Relaxed structures from a DFT study of Si on Al's site next to interstitial O in Al2O3 (R-3c)

They can include metastable forms and reference structures, such as a clean host or a free molecule. Learned potentials proposed many of the starting structures, and made any amorphous part.

A periodic cell (Al75O115Si, charge -3), relaxed in r2SCAN:
191
Lattice="4.7594 10.9914 -4.332 7.1392 -9.6175 -4.332 -11.8986 -1.3739 -4.332" pbc="T T T"
O -0.73 -1.508 -11.896
O 1.66 0.087 -11.884
O -0.927 1.34 -11.908
Al -0.005 -0.026 -11.068
Al 2.32 1.347 -10.584
Al -2.367 1.365 -10.572
Al 0.016 -2.788 -10.543
O -1.693 -5.365 -9.801
O -4.014 -1.267 -9.75
O 3.303 0.004 -9.753
O 0.922 -4.172 -9.656
O -3.835 -4.109 -9.742
O -1.638 -2.866 -9.722
O 3.1 -2.848 -9.72
O 0.721 -1.266 -9.739
O 5.486 -1.301 -9.735
O -1.471 -0.017 -9.735
O 0.678 1.243 -9.729
O 5.554 1.167 -9.699
O -4.012 1.254 -9.742
O 2.889 2.811 -9.653
O -1.645 2.855 -9.727
O -3.828 4.122 -9.746
O 0.862 4.162 -9.74
O -1.657 5.386 -9.724
Al 4.764 2.864 -9.228
Al -0.094 -5.712 -8.996
Al -4.743 -5.491 -8.899
Al -2.386 -1.383 -8.891
Al 7.138 -1.381 -8.904
Al 2.377 -1.332 -8.899
Al -4.771 2.742 -8.919
Al -0.012 2.757 -8.89
Al -2.389 6.872 -8.898
Al -4.771 -8.276 -8.432
Al -2.351 -4.137 -8.41
Al -4.773 0.004 -8.431
Al -0.015 0.012 -8.414
Al 4.77 0.04 -8.407
Al 9.531 -0.013 -8.417
Al -2.399 4.122 -8.418
Al 2.378 4.111 -8.413
Al -4.761 8.245 -8.409
Al 2.42 -4.027 -8.327
O -1.226 -6.978 -7.935
O -0.902 -9.588 -7.562
O -5.498 -6.766 -7.586
O 0.872 -6.432 -7.639
O -3.347 -5.465 -7.572
O -0.69 -4.271 -7.552
O -5.498 -4.226 -7.577
O 4.182 -4.168 -7.632
O -3.1 -2.645 -7.581
O 6.446 -2.629 -7.585
O 1.619 -2.504 -7.585
O -5.664 -1.417 -7.645
O -0.936 -1.359 -7.572
O 8.618 -1.38 -7.576
O 3.844 -1.345 -7.58
O -3.121 -0.114 -7.57
O 1.644 -0.055 -7.593
O 6.43 -0.127 -7.572
O -5.479 1.48 -7.633
O -0.754 1.485 -7.564
O 4.021 1.483 -7.584
O 8.797 1.461 -7.578
O 6.257 2.746 -7.574
O -3.301 2.752 -7.565
O 1.413 2.769 -7.555
O -5.461 4.038 -7.627
O -0.75 4.012 -7.572
O 4.044 4.03 -7.63
O -7.856 5.593 -7.567
O 1.653 5.605 -7.6
O -0.922 6.853 -7.589
O -3.108 8.125 -7.567
O -3.205 -8.427 -7.543
O 8.831 3.968 -7.509
O -3.115 5.601 -7.547
O -5.68 6.857 -7.538
Si 0.025 -7.962 -7.288
O 2.007 -4.812 -6.799
Al -4.761 -2.743 -6.751
Al 2.386 1.404 -6.75
Al 4.784 5.504 -6.753
Al -7.142 -6.86 -6.731
Al -2.509 -6.89 -6.73
Al 9.518 -2.76 -6.743
Al -0.024 -2.703 -6.704
Al 4.796 -2.71 -6.746
Al -2.402 1.378 -6.718
Al 7.145 1.375 -6.744
Al -4.77 5.47 -6.69
Al 0.002 5.492 -6.749
Al -2.358 9.6 -6.729
Al 2.432 -6.659 -6.647
Al -7.159 1.33 -6.635
Al 4.772 2.743 -6.365
Al 2.425 -9.634 -6.254
Al -4.797 -5.466 -6.257
Al -7.14 -1.395 -6.29
Al 7.154 -1.368 -6.253
Al 2.367 -1.337 -6.26
Al -9.53 2.723 -6.307
Al -4.788 2.736 -6.281
Al 2.388 6.869 -6.268
Al 7.151 6.904 -6.328
Al 4.867 -5.483 -6.239
Al 0.153 -5.366 -6.23
Al -2.409 -1.356 -6.241
Al -0.015 2.751 -6.245
Al -2.384 6.858 -6.247
O -8.723 1.285 -5.659
O -6.44 2.677 -5.661
O -6.377 0.018 -5.557
O -1.612 -5.634 -5.46
O 5.691 1.368 -5.452
O 3.111 2.642 -5.463
O 5.489 4.233 -5.452
O 3.126 -8.143 -5.404
O 5.725 -6.906 -5.416
O 7.869 -5.608 -5.42
O -8.794 -4.008 -5.385
O -4.021 -4.011 -5.415
O 5.533 -3.98 -5.416
O -6.219 -2.779 -5.434
O -1.499 -2.708 -5.412
O 3.31 -2.734 -5.436
O -8.782 -1.498 -5.404
O -4.047 -1.491 -5.419
O 5.489 -1.479 -5.431
O 0.717 -1.425 -5.406
O -1.667 0.122 -5.405
O 3.099 0.115 -5.422
O -3.859 1.373 -5.399
O 0.91 1.382 -5.417
O -1.664 2.643 -5.398
O -4.054 4.226 -5.36
O 0.728 4.247 -5.435
O -1.443 5.487 -5.427
O 3.299 5.5 -5.44
O 0.735 6.761 -5.428
O 5.489 6.766 -5.414
O 3.121 8.346 -5.407
O 0.942 9.593 -5.408
O 0.604 -3.875 -5.273
O 1.118 -6.607 -5.21
O 3.415 -5.682 -5.193
Al 2.375 -4.215 -4.895
Al 4.757 -8.257 -4.567
Al -2.349 -4.132 -4.596
Al -4.883 -0.009 -4.609
Al -0.012 0.032 -4.561
Al 4.762 0.015 -4.594
Al -9.435 0.068 -4.604
Al -2.384 4.134 -4.561
Al 2.395 4.117 -4.602
Al 4.771 8.225 -4.551
Al -4.75 -2.766 -4.102
Al 4.74 -2.757 -4.08
Al -2.428 1.367 -4.071
Al 2.392 1.383 -4.098
Al 0.007 5.49 -4.101
Al 4.766 5.473 -4.1
Al 2.441 -6.854 -3.985
Al 0.024 -2.708 -4.014
O 4.025 -1.267 -3.255
O 4.042 1.235 -3.313
O 1.599 2.868 -3.336
O 3.806 4.118 -3.316
O 1.639 5.394 -3.269
O 1.693 -5.331 -3.212
O -0.934 -4.11 -3.234
O 3.88 -4.089 -3.202
O -3.102 -2.867 -3.248
O 1.648 -2.792 -3.197
O -5.488 -1.343 -3.249
O -0.731 -1.247 -3.224
O -3.283 -0.026 -3.233
O 1.453 0.022 -3.235
O -5.466 1.078 -3.23
O -0.75 1.259 -3.247
O -3.108 2.893 -3.23
O -0.887 4.104 -3.245
Al -2.377 -1.384 -2.401
Al 2.384 -1.353 -2.389
Al 0.026 2.719 -2.412
Al 0.007 -0.001 -1.901
O -1.643 -0.124 -1.066
O 0.738 1.468 -1.082
O 0.915 -1.368 -1.043
